Relaxed structures from a DFT study of H2S adsorbed on bare NiO(100)

They can include metastable forms and reference structures, such as a clean host or a free molecule. Learned potentials proposed many of the starting structures, and made any amorphous part.

A slab (H2Ni48O48S), relaxed in r2SCAN+rVV10 with the first 32 atoms held:
99
Lattice="11.7369 0 0 0 11.7369 0 0 0 21" pbc="T T F"
O 1.479 1.464 5
O 4.413 1.464 5
O 7.348 1.464 5
O 10.282 1.464 5
Ni 0.016 2.931 5.016
Ni 2.951 2.931 5.016
Ni 5.885 2.931 5.016
Ni 8.819 2.931 5.016
O 1.479 4.398 5
O 4.413 4.398 5
O 7.348 4.398 5
O 10.282 4.398 5
Ni 0.016 5.865 5.016
Ni 2.951 5.865 5.016
Ni 5.885 5.865 5.016
Ni 8.819 5.865 5.016
O 1.479 7.332 5
O 4.413 7.332 5
O 7.348 7.332 5
O 10.282 7.332 5
Ni 0.016 8.799 5.016
Ni 2.951 8.799 5.016
Ni 5.885 8.799 5.016
Ni 8.819 8.799 5.016
O 1.479 10.266 5
O 4.413 10.266 5
O 7.348 10.266 5
O 10.282 10.266 5
Ni 0.016 11.733 5.016
Ni 2.951 11.733 5.016
Ni 5.885 11.733 5.016
Ni 8.819 11.733 5.016
Ni 1.459 1.46 7.062
Ni 4.398 1.464 7.057
Ni 7.332 1.464 7.057
Ni 10.27 1.461 7.06
O 2.933 2.932 7.056
O 5.865 2.931 7.059
O 8.796 2.933 7.056
O 11.734 2.933 7.058
Ni 1.464 4.397 7.058
Ni 4.398 4.398 7.058
Ni 7.332 4.398 7.058
Ni 10.266 4.397 7.058
O 2.931 5.865 7.059
O 5.865 5.865 7.058
O 8.799 5.865 7.059
O 11.733 5.865 7.058
Ni 1.464 7.332 7.057
Ni 4.398 7.331 7.058
Ni 7.331 7.331 7.058
Ni 10.266 7.332 7.058
O 2.933 8.798 7.056
O 5.865 8.799 7.059
O 8.797 8.797 7.055
O 11.734 8.797 7.057
Ni 1.459 10.27 7.064
Ni 4.398 10.266 7.057
Ni 7.332 10.265 7.057
Ni 10.269 10.269 7.061
O 2.933 11.732 7.057
O 5.865 11.733 7.057
O 8.796 11.732 7.056
O 11.73 11.733 7.087
O 1.471 1.483 9.111
O 4.386 1.463 9.118
O 7.313 1.462 9.117
O 10.228 1.483 9.11
Ni 2.915 2.935 9.097
Ni 5.845 2.932 9.1
Ni 8.776 2.934 9.098
Ni 11.713 2.933 9.096
O 1.447 4.4 9.118
O 4.384 4.399 9.119
O 7.315 4.399 9.119
O 10.252 4.401 9.118
Ni 2.911 5.864 9.101
Ni 5.845 5.864 9.101
Ni 8.779 5.864 9.101
Ni 11.714 5.863 9.1
O 1.447 7.33 9.119
O 4.384 7.33 9.119
O 7.315 7.33 9.119
O 10.252 7.329 9.119
Ni 2.916 8.794 9.095
Ni 5.845 8.798 9.1
Ni 8.774 8.795 9.095
Ni 11.712 8.795 9.091
O 1.47 10.246 9.117
O 10.229 10.245 9.114
O 4.386 10.267 9.119
O 7.314 10.267 9.119
Ni 2.917 11.735 9.09
Ni 5.846 11.734 9.099
Ni 8.775 11.735 9.089
Ni 11.719 11.736 9.21
S 11.71 0.039 11.603
H 0.926 10.84 11.775
H 10.727 10.869 11.759

A slab (H2Ni48O48S), relaxed in r2SCAN+rVV10 with the first 32 atoms held:
99
Lattice="11.7369 0 0 0 11.7369 0 0 0 21" pbc="T T F"
O 1.479 1.464 5
O 4.413 1.464 5
O 7.348 1.464 5
O 10.282 1.464 5
Ni 0.016 2.931 5.016
Ni 2.951 2.931 5.016
Ni 5.885 2.931 5.016
Ni 8.819 2.931 5.016
O 1.479 4.398 5
O 4.413 4.398 5
O 7.348 4.398 5
O 10.282 4.398 5
Ni 0.016 5.865 5.016
Ni 2.951 5.865 5.016
Ni 5.885 5.865 5.016
Ni 8.819 5.865 5.016
O 1.479 7.332 5
O 4.413 7.332 5
O 7.348 7.332 5
O 10.282 7.332 5
Ni 0.016 8.799 5.016
Ni 2.951 8.799 5.016
Ni 5.885 8.799 5.016
Ni 8.819 8.799 5.016
O 1.479 10.266 5
O 4.413 10.266 5
O 7.348 10.266 5
O 10.282 10.266 5
Ni 0.016 11.733 5.016
Ni 2.951 11.733 5.016
Ni 5.885 11.733 5.016
Ni 8.819 11.733 5.016
Ni 1.459 1.46 7.062
Ni 4.398 1.464 7.057
Ni 7.332 1.464 7.057
Ni 10.27 1.461 7.06
O 2.933 2.932 7.056
O 5.865 2.931 7.059
O 8.796 2.933 7.056
O 11.734 2.933 7.058
Ni 1.464 4.397 7.058
Ni 4.398 4.398 7.058
Ni 7.332 4.398 7.058
Ni 10.266 4.397 7.058
O 2.931 5.865 7.059
O 5.865 5.865 7.058
O 8.799 5.865 7.059
O 11.734 5.865 7.058
Ni 1.464 7.332 7.057
Ni 4.398 7.331 7.058
Ni 7.332 7.331 7.058
Ni 10.266 7.332 7.058
O 2.933 8.798 7.056
O 5.865 8.799 7.059
O 8.797 8.797 7.055
O 11.734 8.797 7.057
Ni 1.459 10.27 7.064
Ni 4.398 10.266 7.057
Ni 7.332 10.266 7.058
Ni 10.27 10.269 7.062
O 2.933 11.733 7.056
O 5.865 11.733 7.057
O 8.796 11.732 7.056
O 11.73 11.733 7.087
O 1.471 1.483 9.112
O 4.386 1.463 9.118
O 7.314 1.462 9.117
O 10.229 1.484 9.109
Ni 2.915 2.935 9.097
Ni 5.846 2.932 9.1
Ni 8.777 2.934 9.098
Ni 11.713 2.933 9.096
O 1.447 4.4 9.118
O 4.384 4.399 9.119
O 7.315 4.399 9.119
O 10.252 4.401 9.118
Ni 2.911 5.864 9.101
Ni 5.845 5.864 9.101
Ni 8.779 5.864 9.101
Ni 11.714 5.864 9.1
O 1.447 7.33 9.119
O 4.384 7.33 9.119
O 7.315 7.33 9.119
O 10.252 7.329 9.119
Ni 2.916 8.794 9.095
Ni 5.846 8.798 9.1
Ni 8.774 8.795 9.095
Ni 11.713 8.795 9.091
O 1.47 10.246 9.117
O 10.23 10.245 9.115
O 4.386 10.267 9.119
O 7.314 10.267 9.119
Ni 2.918 11.735 9.09
Ni 5.846 11.734 9.099
Ni 8.776 11.735 9.09
Ni 11.719 11.736 9.21
S 11.727 0.043 11.603
H 10.777 10.843 11.78
H 0.978 10.879 11.764

A slab (H2Ni48O48S), relaxed in r2SCAN+rVV10 with the first 32 atoms held:
99
Lattice="11.7369 0 0 0 11.7369 0 0 0 21" pbc="T T F"
O 1.479 1.464 5
O 4.413 1.464 5
O 7.348 1.464 5
O 10.282 1.464 5
Ni 0.016 2.931 5.016
Ni 2.951 2.931 5.016
Ni 5.885 2.931 5.016
Ni 8.819 2.931 5.016
O 1.479 4.398 5
O 4.413 4.398 5
O 7.348 4.398 5
O 10.282 4.398 5
Ni 0.016 5.865 5.016
Ni 2.951 5.865 5.016
Ni 5.885 5.865 5.016
Ni 8.819 5.865 5.016
O 1.479 7.332 5
O 4.413 7.332 5
O 7.348 7.332 5
O 10.282 7.332 5
Ni 0.016 8.799 5.016
Ni 2.951 8.799 5.016
Ni 5.885 8.799 5.016
Ni 8.819 8.799 5.016
O 1.479 10.266 5
O 4.413 10.266 5
O 7.348 10.266 5
O 10.282 10.266 5
Ni 0.016 11.733 5.016
Ni 2.951 11.733 5.016
Ni 5.885 11.733 5.016
Ni 8.819 11.733 5.016
Ni 1.467 1.46 7.061
Ni 4.394 1.46 7.064
Ni 7.332 1.464 7.057
Ni 10.266 1.464 7.057
O 2.932 2.933 7.057
O 5.867 2.932 7.056
O 8.799 2.931 7.059
O 11.731 2.933 7.055
Ni 1.463 4.398 7.057
Ni 4.398 4.398 7.058
Ni 7.333 4.399 7.058
Ni 10.266 4.399 7.058
O 2.931 5.864 7.058
O 5.865 5.865 7.059
O 8.799 5.865 7.059
O 11.733 5.864 7.059
Ni 1.463 7.332 7.058
Ni 4.398 7.332 7.058
Ni 7.333 7.332 7.058
Ni 10.266 7.331 7.058
O 2.931 8.797 7.058
O 5.867 8.798 7.056
O 8.799 8.799 7.059
O 11.731 8.796 7.056
Ni 1.467 10.269 7.06
Ni 4.394 10.27 7.063
Ni 7.332 10.265 7.057
Ni 10.266 10.265 7.057
O 2.928 11.734 7.087
O 5.867 11.734 7.056
O 8.799 11.734 7.058
O 11.731 11.734 7.056
O 1.427 1.484 9.115
O 4.404 1.483 9.117
O 7.32 1.463 9.119
O 10.248 1.462 9.119
Ni 2.91 2.935 9.091
Ni 5.851 2.936 9.095
Ni 8.78 2.931 9.1
Ni 11.709 2.935 9.095
O 1.449 4.4 9.119
O 4.381 4.4 9.119
O 7.318 4.399 9.119
O 10.249 4.399 9.119
Ni 2.911 5.866 9.1
Ni 5.845 5.866 9.101
Ni 8.78 5.865 9.101
Ni 11.713 5.866 9.101
O 1.449 7.329 9.117
O 4.382 7.33 9.118
O 7.318 7.33 9.119
O 10.249 7.33 9.119
Ni 2.91 8.797 9.096
Ni 5.849 8.795 9.097
Ni 8.78 8.798 9.1
Ni 11.711 8.796 9.098
O 1.426 10.246 9.109
O 4.405 10.247 9.111
O 7.32 10.267 9.118
O 10.248 10.267 9.118
Ni 5.852 11.731 9.09
Ni 8.78 11.733 9.099
Ni 11.71 11.731 9.09
Ni 2.917 11.731 9.21
S 2.914 11.68 11.603
H 1.955 0.873 11.772
H 3.893 0.851 11.779
